Crystal record: SbAsSe3 (C2/m)

This crystal was built from SbAsTe3 (C2/m; itself a constructed crystal) by replacing Te by Se.

Our DFT code relaxed the cell in r2SCAN+D3(BJ), with our DFT code's soft PAW datasets, plane waves to 500 eV, Gaussian smearing of 0.1 eV. That geometry also served for the hybrid HSE06+D3(BJ) (VASP) and mTASK (VASP). A copy was also relaxed with rVV10 (our DFT code).

Computing times, on virtual CPUs of a shared Intel Xeon server
Method | k-points | One run
r2SCAN+D3(BJ) (our DFT code) | 8×8×3 | 3.4 min on 1 CPU
rVV10 (our DFT code) | 8×8×3 | 2.3 min on 1 CPU
r2SCAN+rVV10 (VASP) | 8×8×3 | not given
mTASK (VASP) | 8×8×3 | not given
HSE06+D3(BJ) (VASP) | 5×5×2 | not given
One run is the wall time to compute the 10-atom cell from scratch, at fixed geometry with those k-points, plus any analysis of its bands, orbitals and charges, which differs between methods.

Spin-orbit coupling is left out of the properties listed below, though the crystal holds Sb. mTASK is a more strongly nonlocal form of the meta-GGA TASK, made for the gaps of low-dimensional materials.

data_SbAsSe3
_symmetry_space_group_name_H-M 'C2/m'
_symmetry_Int_Tables_number 12
_cell_length_a 13.698
_cell_length_b 3.869
_cell_length_c 9.894
_cell_angle_alpha 90
_cell_angle_beta 97.3
_cell_angle_gamma 90
loop_
_atom_site_label
_atom_site_fract_x
_atom_site_fract_y
_atom_site_fract_z
As1 0.3818 0 0.5584
Sb1 0.1957 0 0.1382
Se1 0.0306 0 0.3062
Se2 0.2264 0 0.6519
Se3 0.3778 0 0.0483

Sb has 6 Se at 2.75 to 2.97 Å; As has 3 Se at 2.43 to 2.56 Å.

At 0 K, r2SCAN+D3(BJ) finds no imaginary vibration at the zone centre.

Property | Method and value
Band gap (eV) | r2SCAN+D3(BJ) gives 0.47, HSE06+D3(BJ) gives 0.75, rVV10 gives 0.23, mTASK gives 0.79
Formation energy (eV/atom) | r2SCAN+D3(BJ) gives −0.173, rVV10 gives −0.162
Volume per atom (Å³) | r2SCAN+D3(BJ) gives 26.00, rVV10 gives 27.05
Harmonic-mean electron mass (m_e) | r2SCAN+D3(BJ) gives 0.176

In r2SCAN+D3(BJ) the valence edge is mainly Se p.